Relaxed structures from a DFT study of an adlayer of atomic H on N-terminated ε-TaN(10-11)

They can include metastable forms and reference structures, such as a clean host or a free molecule. Learned potentials proposed many of the starting structures, and made any amorphous part.

A slab (HN48Ta48), relaxed in rev-vdW-DF2 with the first 56 atoms held:
97
Lattice="10.7408 0 0 0 10.4199 0 0 0 22.5" pbc="T T F"
N 3.712 1.023 6
N 9.083 3.628 6
N 3.712 6.233 6
N 9.083 8.838 6
Ta 5.541 0 6.553
Ta 0.17 2.605 6.553
Ta 5.541 5.21 6.553
Ta 0.17 7.815 6.553
Ta 2.224 0 6.961
N 7.594 0.559 6.961
Ta 7.594 2.605 6.961
N 2.224 3.164 6.961
Ta 2.224 5.21 6.961
N 7.594 5.769 6.961
Ta 7.594 7.815 6.961
N 2.224 8.374 6.961
Ta 9.648 0 7.369
Ta 4.277 2.605 7.369
Ta 9.648 5.21 7.369
Ta 4.277 7.815 7.369
N 0.735 1.023 7.922
N 6.106 3.628 7.922
N 0.735 6.233 7.922
N 6.106 8.838 7.922
N 5.292 1.023 8.447
N 10.662 3.628 8.447
N 5.292 6.233 8.447
N 10.662 8.838 8.447
Ta 7.12 0 9
Ta 1.75 2.605 9
Ta 7.12 5.21 9
Ta 1.75 7.815 9
Ta 3.803 0 9.408
N 9.174 0.559 9.408
Ta 9.174 2.605 9.408
N 3.803 3.164 9.408
Ta 3.803 5.21 9.408
N 9.174 5.769 9.408
Ta 9.174 7.815 9.408
N 3.803 8.374 9.408
Ta 0.486 0 9.816
Ta 5.857 2.605 9.816
Ta 0.486 5.21 9.816
Ta 5.857 7.815 9.816
N 2.315 1.023 10.369
N 7.685 3.628 10.369
N 2.315 6.233 10.369
N 7.685 8.838 10.369
N 6.872 1.023 10.894
N 1.501 3.628 10.894
N 6.872 6.233 10.894
N 1.501 8.838 10.894
Ta 8.7 0 11.447
Ta 3.33 2.605 11.447
Ta 8.7 5.21 11.447
Ta 3.33 7.815 11.447
Ta 0.021 2.588 11.848
N 0.01 0.548 11.855
N 5.379 3.155 11.857
Ta 5.388 5.195 11.852
N 0.004 5.762 11.858
Ta 0.023 7.798 11.855
N 5.382 8.366 11.857
Ta 5.391 10.405 11.851
Ta 2.066 0.003 12.265
Ta 7.435 2.601 12.266
Ta 2.058 5.205 12.273
Ta 7.437 7.814 12.27
N 3.905 1.02 12.794
N 9.278 3.625 12.797
N 3.903 6.233 12.796
N 9.273 8.832 12.797
N 8.417 1.002 13.329
N 3.042 3.606 13.34
N 3.043 8.824 13.326
N 8.403 6.202 13.368
Ta 10.343 0.003 13.932
Ta 4.975 2.623 13.935
Ta 10.329 5.203 13.928
Ta 4.976 7.837 13.932
Ta 6.872 0.002 14.272
N 1.636 0.586 14.318
Ta 1.495 2.592 14.268
N 6.999 3.19 14.319
Ta 6.843 5.196 14.266
N 1.631 5.803 14.324
Ta 1.522 7.819 14.261
N 6.998 8.41 14.325
Ta 3.73 0.034 14.596
Ta 9.099 2.615 14.596
Ta 3.723 5.256 14.601
Ta 9.07 7.854 14.602
N 0.03 8.792 15.137
N 5.373 0.98 15.157
N 0.003 3.564 15.158
N 5.367 6.196 15.162
H 9.889 6.318 15.454

A slab (HN48Ta48), relaxed in rev-vdW-DF2 with the first 56 atoms held:
97
Lattice="10.7408 0 0 0 10.4199 0 0 0 22.5" pbc="T T F"
N 3.712 1.023 6
N 9.083 3.628 6
N 3.712 6.233 6
N 9.083 8.838 6
Ta 5.541 0 6.553
Ta 0.17 2.605 6.553
Ta 5.541 5.21 6.553
Ta 0.17 7.815 6.553
Ta 2.224 0 6.961
N 7.594 0.559 6.961
Ta 7.594 2.605 6.961
N 2.224 3.164 6.961
Ta 2.224 5.21 6.961
N 7.594 5.769 6.961
Ta 7.594 7.815 6.961
N 2.224 8.374 6.961
Ta 9.648 0 7.369
Ta 4.277 2.605 7.369
Ta 9.648 5.21 7.369
Ta 4.277 7.815 7.369
N 0.735 1.023 7.922
N 6.106 3.628 7.922
N 0.735 6.233 7.922
N 6.106 8.838 7.922
N 5.292 1.023 8.447
N 10.662 3.628 8.447
N 5.292 6.233 8.447
N 10.662 8.838 8.447
Ta 7.12 0 9
Ta 1.75 2.605 9
Ta 7.12 5.21 9
Ta 1.75 7.815 9
Ta 3.803 0 9.408
N 9.174 0.559 9.408
Ta 9.174 2.605 9.408
N 3.803 3.164 9.408
Ta 3.803 5.21 9.408
N 9.174 5.769 9.408
Ta 9.174 7.815 9.408
N 3.803 8.374 9.408
Ta 0.486 0 9.816
Ta 5.857 2.605 9.816
Ta 0.486 5.21 9.816
Ta 5.857 7.815 9.816
N 2.315 1.023 10.369
N 7.685 3.628 10.369
N 2.315 6.233 10.369
N 7.685 8.838 10.369
N 6.872 1.023 10.894
N 1.501 3.628 10.894
N 6.872 6.233 10.894
N 1.501 8.838 10.894
Ta 8.7 0 11.447
Ta 3.33 2.605 11.447
Ta 8.7 5.21 11.447
Ta 3.33 7.815 11.447
N 0.015 0.553 11.846
Ta 5.381 5.206 11.844
Ta 0.024 7.792 11.849
Ta 0.009 2.598 11.858
N 5.381 3.166 11.856
N 0.008 5.754 11.86
N 5.384 8.377 11.861
Ta 5.394 10.416 11.861
Ta 7.434 2.609 12.266
Ta 2.062 5.203 12.267
Ta 7.436 7.817 12.274
Ta 2.073 10.417 12.266
N 3.907 1.026 12.799
N 9.255 3.63 12.806
N 3.898 6.238 12.796
N 9.28 8.828 12.788
N 8.438 0.99 13.302
N 3.032 3.603 13.34
N 8.411 6.211 13.339
N 3.044 8.815 13.339
Ta 10.376 0.004 13.909
Ta 4.978 2.642 13.938
Ta 10.337 5.205 13.938
Ta 4.984 7.858 13.94
N 1.647 0.599 14.32
Ta 1.464 2.604 14.267
N 6.961 3.24 14.276
Ta 6.844 5.227 14.256
N 1.622 5.782 14.322
Ta 1.495 7.797 14.262
N 7.02 8.44 14.34
Ta 6.91 0.046 14.359
Ta 3.747 0.038 14.598
Ta 9.064 2.529 14.627
Ta 3.723 5.254 14.593
Ta 9.107 7.849 14.594
N 5.34 1.026 15.179
N 10.701 3.553 15.162
N 5.359 6.209 15.16
N 0.013 8.793 15.151
H 7.942 1.253 15.655

A slab (H4N48Ta48), relaxed in rev-vdW-DF2 with the first 56 atoms held:
100
Lattice="10.7408 0 0 0 10.4199 0 0 0 22.5" pbc="T T F"
N 3.712 1.023 6
N 9.083 3.628 6
N 3.712 6.233 6
N 9.083 8.838 6
Ta 5.541 0 6.553
Ta 0.17 2.605 6.553
Ta 5.541 5.21 6.553
Ta 0.17 7.815 6.553
Ta 2.224 0 6.961
N 7.594 0.559 6.961
Ta 7.594 2.605 6.961
N 2.224 3.164 6.961
Ta 2.224 5.21 6.961
N 7.594 5.769 6.961
Ta 7.594 7.815 6.961
N 2.224 8.374 6.961
Ta 9.648 0 7.369
Ta 4.277 2.605 7.369
Ta 9.648 5.21 7.369
Ta 4.277 7.815 7.369
N 0.735 1.023 7.922
N 6.106 3.628 7.922
N 0.735 6.233 7.922
N 6.106 8.838 7.922
N 5.292 1.023 8.447
N 10.662 3.628 8.447
N 5.292 6.233 8.447
N 10.662 8.838 8.447
Ta 7.12 0 9
Ta 1.75 2.605 9
Ta 7.12 5.21 9
Ta 1.75 7.815 9
Ta 3.803 0 9.408
N 9.174 0.559 9.408
Ta 9.174 2.605 9.408
N 3.803 3.164 9.408
Ta 3.803 5.21 9.408
N 9.174 5.769 9.408
Ta 9.174 7.815 9.408
N 3.803 8.374 9.408
Ta 0.486 0 9.816
Ta 5.857 2.605 9.816
Ta 0.486 5.21 9.816
Ta 5.857 7.815 9.816
N 2.315 1.023 10.369
N 7.685 3.628 10.369
N 2.315 6.233 10.369
N 7.685 8.838 10.369
N 6.872 1.023 10.894
N 1.501 3.628 10.894
N 6.872 6.233 10.894
N 1.501 8.838 10.894
Ta 8.7 0 11.447
Ta 3.33 2.605 11.447
Ta 8.7 5.21 11.447
Ta 3.33 7.815 11.447
Ta 0.025 2.584 11.85
Ta 5.395 5.189 11.85
Ta 0.025 7.794 11.85
Ta 5.395 10.399 11.85
N 0.004 0.544 11.859
N 5.374 3.149 11.859
N 0.004 5.754 11.859
N 5.374 8.359 11.859
Ta 2.055 -0.001 12.272
Ta 7.425 2.604 12.272
Ta 2.055 5.209 12.272
Ta 7.425 7.814 12.272
N 3.906 1.014 12.797
N 9.276 3.619 12.797
N 3.906 6.224 12.797
N 9.276 8.829 12.797
N 8.407 1.002 13.347
N 3.037 3.607 13.347
N 8.407 6.212 13.347
N 3.037 8.817 13.347
Ta 4.941 2.583 13.929
Ta 10.311 5.188 13.929
Ta 4.941 7.793 13.929
Ta 10.311 10.398 13.929
N 1.62 0.584 14.316
Ta 1.507 2.593 14.256
N 6.99 3.189 14.316
Ta 6.877 5.198 14.256
N 1.62 5.794 14.316
Ta 1.507 7.803 14.256
N 6.99 8.399 14.316
Ta 6.877 10.408 14.256
Ta 3.692 0.026 14.608
Ta 9.062 2.631 14.608
Ta 3.692 5.236 14.608
Ta 9.062 7.841 14.608
N 5.389 0.953 15.145
N 0.018 3.558 15.145
N 5.389 6.163 15.145
N 0.018 8.768 15.145
H 9.848 1.079 15.465
H 4.478 3.684 15.465
H 9.847 6.289 15.465
H 4.477 8.894 15.466

A slab (H4N48Ta48), relaxed in rev-vdW-DF2 with the first 56 atoms held:
100
Lattice="10.7408 0 0 0 10.4199 0 0 0 22.5" pbc="T T F"
N 3.712 1.023 6
N 9.083 3.628 6
N 3.712 6.233 6
N 9.083 8.838 6
Ta 5.541 0 6.553
Ta 0.17 2.605 6.553
Ta 5.541 5.21 6.553
Ta 0.17 7.815 6.553
Ta 2.224 0 6.961
N 7.594 0.559 6.961
Ta 7.594 2.605 6.961
N 2.224 3.164 6.961
Ta 2.224 5.21 6.961
N 7.594 5.769 6.961
Ta 7.594 7.815 6.961
N 2.224 8.374 6.961
Ta 9.648 0 7.369
Ta 4.277 2.605 7.369
Ta 9.648 5.21 7.369
Ta 4.277 7.815 7.369
N 0.735 1.023 7.922
N 6.106 3.628 7.922
N 0.735 6.233 7.922
N 6.106 8.838 7.922
N 5.292 1.023 8.447
N 10.662 3.628 8.447
N 5.292 6.233 8.447
N 10.662 8.838 8.447
Ta 7.12 0 9
Ta 1.75 2.605 9
Ta 7.12 5.21 9
Ta 1.75 7.815 9
Ta 3.803 0 9.408
N 9.174 0.559 9.408
Ta 9.174 2.605 9.408
N 3.803 3.164 9.408
Ta 3.803 5.21 9.408
N 9.174 5.769 9.408
Ta 9.174 7.815 9.408
N 3.803 8.374 9.408
Ta 0.486 0 9.816
Ta 5.857 2.605 9.816
Ta 0.486 5.21 9.816
Ta 5.857 7.815 9.816
N 2.315 1.023 10.369
N 7.685 3.628 10.369
N 2.315 6.233 10.369
N 7.685 8.838 10.369
N 6.872 1.023 10.894
N 1.501 3.628 10.894
N 6.872 6.233 10.894
N 1.501 8.838 10.894
Ta 8.7 0 11.447
Ta 3.33 2.605 11.447
Ta 8.7 5.21 11.447
Ta 3.33 7.815 11.447
N 5.387 3.152 11.845
Ta 0.015 7.804 11.842
N 0.008 0.557 11.862
Ta 0.03 2.593 11.86
Ta 5.382 5.197 11.852
N 0.005 5.764 11.858
N 5.373 8.354 11.864
Ta 5.397 10.391 11.851
Ta 2.055 0.007 12.281
Ta 7.443 2.607 12.263
Ta 2.053 5.211 12.271
Ta 7.426 7.807 12.272
N 3.909 1.008 12.788
N 9.284 3.623 12.801
N 3.887 6.232 12.805
N 9.271 8.837 12.799
N 8.408 1 13.347
N 3.075 3.604 13.293
N 8.397 6.202 13.358
N 3.033 8.818 13.361
Ta 4.989 2.584 13.906
Ta 10.313 5.199 13.936
Ta 4.942 7.777 13.933
Ta 10.316 10.413 13.931
Ta 1.481 7.816 14.237
N 1.64 0.622 14.336
Ta 1.577 2.653 14.347
N 7.01 3.189 14.313
Ta 6.832 5.187 14.266
N 1.585 5.831 14.272
N 6.98 8.384 14.319
Ta 6.883 10.4 14.254
Ta 3.697 0.054 14.601
Ta 9.084 2.629 14.607
Ta 3.688 5.134 14.631
Ta 9.056 7.849 14.604
N 5.406 0.969 15.138
N 0.009 8.781 15.147
N 10.735 3.59 15.165
N 5.335 6.128 15.173
H 9.872 1.086 15.47
H 9.846 6.31 15.468
H 4.489 8.905 15.453
H 2.581 3.85 15.652

A slab (H4N48Ta48), relaxed in rev-vdW-DF2 with the first 56 atoms held:
100
Lattice="10.7408 0 0 0 10.4199 0 0 0 22.5" pbc="T T F"
N 3.712 1.023 6
N 9.083 3.628 6
N 3.712 6.233 6
N 9.083 8.838 6
Ta 5.541 0 6.553
Ta 0.17 2.605 6.553
Ta 5.541 5.21 6.553
Ta 0.17 7.815 6.553
Ta 2.224 0 6.961
N 7.594 0.559 6.961
Ta 7.594 2.605 6.961
N 2.224 3.164 6.961
Ta 2.224 5.21 6.961
N 7.594 5.769 6.961
Ta 7.594 7.815 6.961
N 2.224 8.374 6.961
Ta 9.648 0 7.369
Ta 4.277 2.605 7.369
Ta 9.648 5.21 7.369
Ta 4.277 7.815 7.369
N 0.735 1.023 7.922
N 6.106 3.628 7.922
N 0.735 6.233 7.922
N 6.106 8.838 7.922
N 5.292 1.023 8.447
N 10.662 3.628 8.447
N 5.292 6.233 8.447
N 10.662 8.838 8.447
Ta 7.12 0 9
Ta 1.75 2.605 9
Ta 7.12 5.21 9
Ta 1.75 7.815 9
Ta 3.803 0 9.408
N 9.174 0.559 9.408
Ta 9.174 2.605 9.408
N 3.803 3.164 9.408
Ta 3.803 5.21 9.408
N 9.174 5.769 9.408
Ta 9.174 7.815 9.408
N 3.803 8.374 9.408
Ta 0.486 0 9.816
Ta 5.857 2.605 9.816
Ta 0.486 5.21 9.816
Ta 5.857 7.815 9.816
N 2.315 1.023 10.369
N 7.685 3.628 10.369
N 2.315 6.233 10.369
N 7.685 8.838 10.369
N 6.872 1.023 10.894
N 1.501 3.628 10.894
N 6.872 6.233 10.894
N 1.501 8.838 10.894
Ta 8.7 0 11.447
Ta 3.33 2.605 11.447
Ta 8.7 5.21 11.447
Ta 3.33 7.815 11.447
N 5.38 3.155 11.847
Ta 0.014 7.807 11.84
Ta 5.398 10.388 11.846
N 0.008 0.559 11.864
Ta 0.027 2.597 11.865
Ta 5.386 5.196 11.856
N 0.015 5.765 11.857
N 5.372 8.35 11.862
Ta 2.057 0.002 12.281
Ta 7.435 2.606 12.268
Ta 2.065 5.216 12.268
Ta 7.421 7.808 12.268
N 3.914 1.005 12.789
N 9.277 3.626 12.801
N 3.888 6.228 12.808
N 9.27 8.839 12.8
N 3.071 3.594 13.32
N 8.41 6.218 13.319
N 8.411 1.001 13.356
N 3.035 8.814 13.36
Ta 10.325 0.004 13.934
Ta 4.975 2.566 13.9
Ta 10.333 5.223 13.941
Ta 4.935 7.765 13.939
Ta 1.464 7.819 14.249
Ta 6.879 10.388 14.245
N 1.635 0.619 14.334
Ta 1.556 2.647 14.346
N 7.015 3.203 14.314
Ta 6.876 5.213 14.265
N 1.587 5.835 14.269
N 6.982 8.375 14.316
Ta 3.7 0.031 14.603
Ta 9.078 2.655 14.605
Ta 3.656 5.133 14.645
Ta 9.079 7.842 14.599
N 5.408 0.949 15.134
N 10.726 3.615 15.163
N 5.36 6.134 15.151
N 10.722 8.777 15.169
H 4.639 3.687 15.406
H 9.873 1.105 15.468
H 4.482 8.89 15.463
H 2.473 3.924 15.652

A slab (H4N48Ta48), relaxed in rev-vdW-DF2 with the first 56 atoms held:
100
Lattice="10.7408 0 0 0 10.4199 0 0 0 22.5" pbc="T T F"
N 3.712 1.023 6
N 9.083 3.628 6
N 3.712 6.233 6
N 9.083 8.838 6
Ta 5.541 0 6.553
Ta 0.17 2.605 6.553
Ta 5.541 5.21 6.553
Ta 0.17 7.815 6.553
Ta 2.224 0 6.961
N 7.594 0.559 6.961
Ta 7.594 2.605 6.961
N 2.224 3.164 6.961
Ta 2.224 5.21 6.961
N 7.594 5.769 6.961
Ta 7.594 7.815 6.961
N 2.224 8.374 6.961
Ta 9.648 0 7.369
Ta 4.277 2.605 7.369
Ta 9.648 5.21 7.369
Ta 4.277 7.815 7.369
N 0.735 1.023 7.922
N 6.106 3.628 7.922
N 0.735 6.233 7.922
N 6.106 8.838 7.922
N 5.292 1.023 8.447
N 10.662 3.628 8.447
N 5.292 6.233 8.447
N 10.662 8.838 8.447
Ta 7.12 0 9
Ta 1.75 2.605 9
Ta 7.12 5.21 9
Ta 1.75 7.815 9
Ta 3.803 0 9.408
N 9.174 0.559 9.408
Ta 9.174 2.605 9.408
N 3.803 3.164 9.408
Ta 3.803 5.21 9.408
N 9.174 5.769 9.408
Ta 9.174 7.815 9.408
N 3.803 8.374 9.408
Ta 0.486 0 9.816
Ta 5.857 2.605 9.816
Ta 0.486 5.21 9.816
Ta 5.857 7.815 9.816
N 2.315 1.023 10.369
N 7.685 3.628 10.369
N 2.315 6.233 10.369
N 7.685 8.838 10.369
N 6.872 1.023 10.894
N 1.501 3.628 10.894
N 6.872 6.233 10.894
N 1.501 8.838 10.894
Ta 8.7 0 11.447
Ta 3.33 2.605 11.447
Ta 8.7 5.21 11.447
Ta 3.33 7.815 11.447
N 5.38 3.152 11.846
Ta 0.013 7.808 11.846
Ta 5.4 10.389 11.846
N 0.016 0.557 11.86
Ta 0.025 2.597 11.857
Ta 5.382 5.195 11.855
N 0.007 5.769 11.86
N 5.373 8.352 11.864
Ta 2.063 0.01 12.275
Ta 7.435 2.6 12.265
Ta 2.058 5.208 12.274
Ta 7.423 7.813 12.273
N 3.915 1.003 12.788
N 9.284 3.629 12.8
N 3.886 6.23 12.807
N 9.267 8.839 12.798
N 8.423 1.011 13.321
N 3.071 3.587 13.326
N 8.394 6.205 13.363
N 3.036 8.821 13.351
Ta 10.333 0.019 13.936
Ta 4.981 2.558 13.902
Ta 10.318 5.217 13.933
Ta 4.93 7.768 13.935
Ta 1.485 7.837 14.242
N 1.638 0.62 14.33
N 7.015 3.19 14.309
Ta 6.84 5.195 14.257
N 1.587 5.848 14.263
N 6.982 8.39 14.319
Ta 6.905 10.405 14.251
Ta 1.53 2.639 14.351
Ta 3.702 0.025 14.604
Ta 9.104 2.635 14.604
Ta 3.647 5.134 14.645
Ta 9.056 7.873 14.604
N 5.409 0.942 15.134
N 0.008 8.807 15.148
N 10.698 3.603 15.187
N 5.352 6.138 15.154
H 4.645 3.694 15.403
H 9.854 6.329 15.463
H 4.479 8.885 15.461
H 2.462 3.919 15.648

A slab (H8N48Ta48), relaxed in rev-vdW-DF2 with the first 56 atoms held:
104
Lattice="10.7408 0 0 0 10.4199 0 0 0 22.5" pbc="T T F"
N 3.712 1.023 6
N 9.083 3.628 6
N 3.712 6.233 6
N 9.083 8.838 6
Ta 5.541 0 6.553
Ta 0.17 2.605 6.553
Ta 5.541 5.21 6.553
Ta 0.17 7.815 6.553
Ta 2.224 0 6.961
N 7.594 0.559 6.961
Ta 7.594 2.605 6.961
N 2.224 3.164 6.961
Ta 2.224 5.21 6.961
N 7.594 5.769 6.961
Ta 7.594 7.815 6.961
N 2.224 8.374 6.961
Ta 9.648 0 7.369
Ta 4.277 2.605 7.369
Ta 9.648 5.21 7.369
Ta 4.277 7.815 7.369
N 0.735 1.023 7.922
N 6.106 3.628 7.922
N 0.735 6.233 7.922
N 6.106 8.838 7.922
N 5.292 1.023 8.447
N 10.662 3.628 8.447
N 5.292 6.233 8.447
N 10.662 8.838 8.447
Ta 7.12 0 9
Ta 1.75 2.605 9
Ta 7.12 5.21 9
Ta 1.75 7.815 9
Ta 3.803 0 9.408
N 9.174 0.559 9.408
Ta 9.174 2.605 9.408
N 3.803 3.164 9.408
Ta 3.803 5.21 9.408
N 9.174 5.769 9.408
Ta 9.174 7.815 9.408
N 3.803 8.374 9.408
Ta 0.486 0 9.816
Ta 5.857 2.605 9.816
Ta 0.486 5.21 9.816
Ta 5.857 7.815 9.816
N 2.315 1.023 10.369
N 7.685 3.628 10.369
N 2.315 6.233 10.369
N 7.685 8.838 10.369
N 6.872 1.023 10.894
N 1.501 3.628 10.894
N 6.872 6.233 10.894
N 1.501 8.838 10.894
Ta 8.7 0 11.447
Ta 3.33 2.605 11.447
Ta 8.7 5.21 11.447
Ta 3.33 7.815 11.447
Ta 5.38 0 11.856
N 0.016 0.563 11.851
Ta 0.01 2.605 11.856
N 5.386 3.168 11.851
Ta 5.38 5.21 11.856
N 0.016 5.773 11.851
Ta 0.01 7.815 11.856
N 5.386 8.378 11.851
Ta 2.06 0.009 12.277
Ta 7.43 2.614 12.277
Ta 2.06 5.219 12.277
Ta 7.43 7.823 12.277
N 3.891 1.025 12.804
N 9.261 3.63 12.804
N 3.891 6.235 12.804
N 9.261 8.84 12.804
N 8.433 0.987 13.322
N 3.062 3.592 13.322
N 8.433 6.197 13.322
N 3.062 8.802 13.322
Ta 4.966 2.572 13.912
Ta 10.337 5.177 13.912
Ta 4.966 7.782 13.912
Ta 10.337 10.387 13.912
Ta 6.87 0.063 14.319
N 1.605 0.667 14.265
Ta 1.499 2.668 14.319
N 6.976 3.272 14.265
Ta 6.87 5.273 14.319
N 1.605 5.877 14.265
Ta 1.499 7.878 14.319
N 6.976 8.481 14.266
Ta 9.029 2.541 14.64
Ta 3.659 5.146 14.639
Ta 9.029 7.751 14.639
Ta 3.659 10.356 14.639
N 5.303 0.976 15.179
N 10.673 3.581 15.179
N 5.302 6.186 15.179
N 10.673 8.791 15.179
H 9.98 1.086 15.419
H 4.609 3.691 15.42
H 9.98 6.296 15.42
H 4.61 8.901 15.42
H 7.822 1.333 15.636
H 2.452 3.938 15.636
H 7.821 6.541 15.636
H 2.451 9.147 15.636

A slab (H8N48Ta48), relaxed in rev-vdW-DF2 with the first 56 atoms held:
104
Lattice="10.7408 0 0 0 10.4199 0 0 0 22.5" pbc="T T F"
N 3.712 1.023 6
N 9.083 3.628 6
N 3.712 6.233 6
N 9.083 8.838 6
Ta 5.541 0 6.553
Ta 0.17 2.605 6.553
Ta 5.541 5.21 6.553
Ta 0.17 7.815 6.553
Ta 2.224 0 6.961
N 7.594 0.559 6.961
Ta 7.594 2.605 6.961
N 2.224 3.164 6.961
Ta 2.224 5.21 6.961
N 7.594 5.769 6.961
Ta 7.594 7.815 6.961
N 2.224 8.374 6.961
Ta 9.648 0 7.369
Ta 4.277 2.605 7.369
Ta 9.648 5.21 7.369
Ta 4.277 7.815 7.369
N 0.735 1.023 7.922
N 6.106 3.628 7.922
N 0.735 6.233 7.922
N 6.106 8.838 7.922
N 5.292 1.023 8.447
N 10.662 3.628 8.447
N 5.292 6.233 8.447
N 10.662 8.838 8.447
Ta 7.12 0 9
Ta 1.75 2.605 9
Ta 7.12 5.21 9
Ta 1.75 7.815 9
Ta 3.803 0 9.408
N 9.174 0.559 9.408
Ta 9.174 2.605 9.408
N 3.803 3.164 9.408
Ta 3.803 5.21 9.408
N 9.174 5.769 9.408
Ta 9.174 7.815 9.408
N 3.803 8.374 9.408
Ta 0.486 0 9.816
Ta 5.857 2.605 9.816
Ta 0.486 5.21 9.816
Ta 5.857 7.815 9.816
N 2.315 1.023 10.369
N 7.685 3.628 10.369
N 2.315 6.233 10.369
N 7.685 8.838 10.369
N 6.872 1.023 10.894
N 1.501 3.628 10.894
N 6.872 6.233 10.894
N 1.501 8.838 10.894
Ta 8.7 0 11.447
Ta 3.33 2.605 11.447
Ta 8.7 5.21 11.447
Ta 3.33 7.815 11.447
N 0.022 5.781 11.847
Ta 5.378 10.404 11.842
N 0.008 0.559 11.872
Ta 0.029 2.602 11.864
N 5.384 3.148 11.853
Ta 5.393 5.19 11.863
Ta 0.007 7.825 11.859
N 5.381 8.363 11.852
Ta 2.051 0.002 12.282
Ta 7.428 2.61 12.27
Ta 2.067 5.221 12.274
Ta 7.431 7.817 12.267
N 3.886 1.011 12.796
N 9.286 3.63 12.813
N 3.904 6.222 12.802
N 9.255 8.85 12.817
N 3.081 3.598 13.311
N 8.429 6.203 13.315
N 3.063 8.804 13.323
N 8.403 1.011 13.351
Ta 4.954 2.545 13.908
Ta 10.336 5.24 13.881
Ta 4.956 7.759 13.917
Ta 10.299 10.4 13.951
Ta 6.834 0.001 14.234
N 1.586 0.648 14.271
Ta 1.577 2.636 14.297
N 6.992 3.187 14.331
Ta 6.913 5.234 14.344
N 1.614 5.885 14.26
Ta 1.508 7.885 14.328
N 6.962 8.437 14.254
Ta 9.007 2.646 14.597
Ta 3.676 5.15 14.637
Ta 9.027 7.752 14.643
Ta 3.645 10.356 14.644
N 5.352 0.929 15.154
N 5.338 6.16 15.171
N 10.669 8.79 15.193
N 10.738 3.621 15.27
H 4.628 3.682 15.411
H 10.005 6.298 15.426
H 4.604 8.899 15.416
H 9.805 1.117 15.478
H 2.464 3.893 15.625
H 7.833 6.542 15.644
H 2.445 9.145 15.639
H 0.141 3.989 16.218

A slab (H8N48Ta48), relaxed in rev-vdW-DF2 with the first 56 atoms held:
104
Lattice="10.7408 0 0 0 10.4199 0 0 0 22.5" pbc="T T F"
N 3.712 1.023 6
N 9.083 3.628 6
N 3.712 6.233 6
N 9.083 8.838 6
Ta 5.541 0 6.553
Ta 0.17 2.605 6.553
Ta 5.541 5.21 6.553
Ta 0.17 7.815 6.553
Ta 2.224 0 6.961
N 7.594 0.559 6.961
Ta 7.594 2.605 6.961
N 2.224 3.164 6.961
Ta 2.224 5.21 6.961
N 7.594 5.769 6.961
Ta 7.594 7.815 6.961
N 2.224 8.374 6.961
Ta 9.648 0 7.369
Ta 4.277 2.605 7.369
Ta 9.648 5.21 7.369
Ta 4.277 7.815 7.369
N 0.735 1.023 7.922
N 6.106 3.628 7.922
N 0.735 6.233 7.922
N 6.106 8.838 7.922
N 5.292 1.023 8.447
N 10.662 3.628 8.447
N 5.292 6.233 8.447
N 10.662 8.838 8.447
Ta 7.12 0 9
Ta 1.75 2.605 9
Ta 7.12 5.21 9
Ta 1.75 7.815 9
Ta 3.803 0 9.408
N 9.174 0.559 9.408
Ta 9.174 2.605 9.408
N 3.803 3.164 9.408
Ta 3.803 5.21 9.408
N 9.174 5.769 9.408
Ta 9.174 7.815 9.408
N 3.803 8.374 9.408
Ta 0.486 0 9.816
Ta 5.857 2.605 9.816
Ta 0.486 5.21 9.816
Ta 5.857 7.815 9.816
N 2.315 1.023 10.369
N 7.685 3.628 10.369
N 2.315 6.233 10.369
N 7.685 8.838 10.369
N 6.872 1.023 10.894
N 1.501 3.628 10.894
N 6.872 6.233 10.894
N 1.501 8.838 10.894
Ta 8.7 0 11.447
Ta 3.33 2.605 11.447
Ta 8.7 5.21 11.447
Ta 3.33 7.815 11.447
N 5.39 3.176 11.849
N 0.012 5.76 11.849
Ta 0.011 7.801 11.844
Ta 5.395 10.412 11.845
N 0.012 0.544 11.877
Ta 0.021 2.59 11.866
Ta 5.379 5.219 11.861
N 5.376 8.372 11.864
Ta 2.061 0.002 12.274
Ta 7.434 2.618 12.276
Ta 2.064 5.205 12.262
Ta 7.414 7.823 12.271
N 3.917 1.015 12.79
N 9.272 3.626 12.798
N 3.88 6.24 12.811
N 9.266 8.831 12.801
N 8.448 1.012 13.313
N 3.065 3.587 13.317
N 8.436 6.213 13.34
N 3.033 8.819 13.346
Ta 4.976 2.595 13.906
Ta 10.332 5.162 13.91
Ta 4.922 7.793 13.94
Ta 10.328 10.367 13.946
N 1.592 5.817 14.249
Ta 1.484 7.799 14.222
Ta 6.936 0.043 14.349
N 1.63 0.604 14.308
Ta 1.536 2.639 14.335
N 6.992 3.296 14.262
Ta 6.867 5.289 14.333
N 6.922 8.432 14.254
Ta 3.707 0.047 14.603
Ta 9.046 2.562 14.639
Ta 3.654 5.138 14.642
Ta 8.995 7.767 14.664
N 5.369 0.991 15.149
N 0.014 8.722 15.138
H 8.68 9.767 15.066
N 10.702 3.575 15.172
N 5.283 6.187 15.192
H 10.032 1.108 15.426
H 4.632 3.704 15.421
H 9.95 6.303 15.404
H 4.457 8.908 15.474
H 7.825 1.37 15.634
H 2.462 3.923 15.642
H 7.816 6.549 15.666
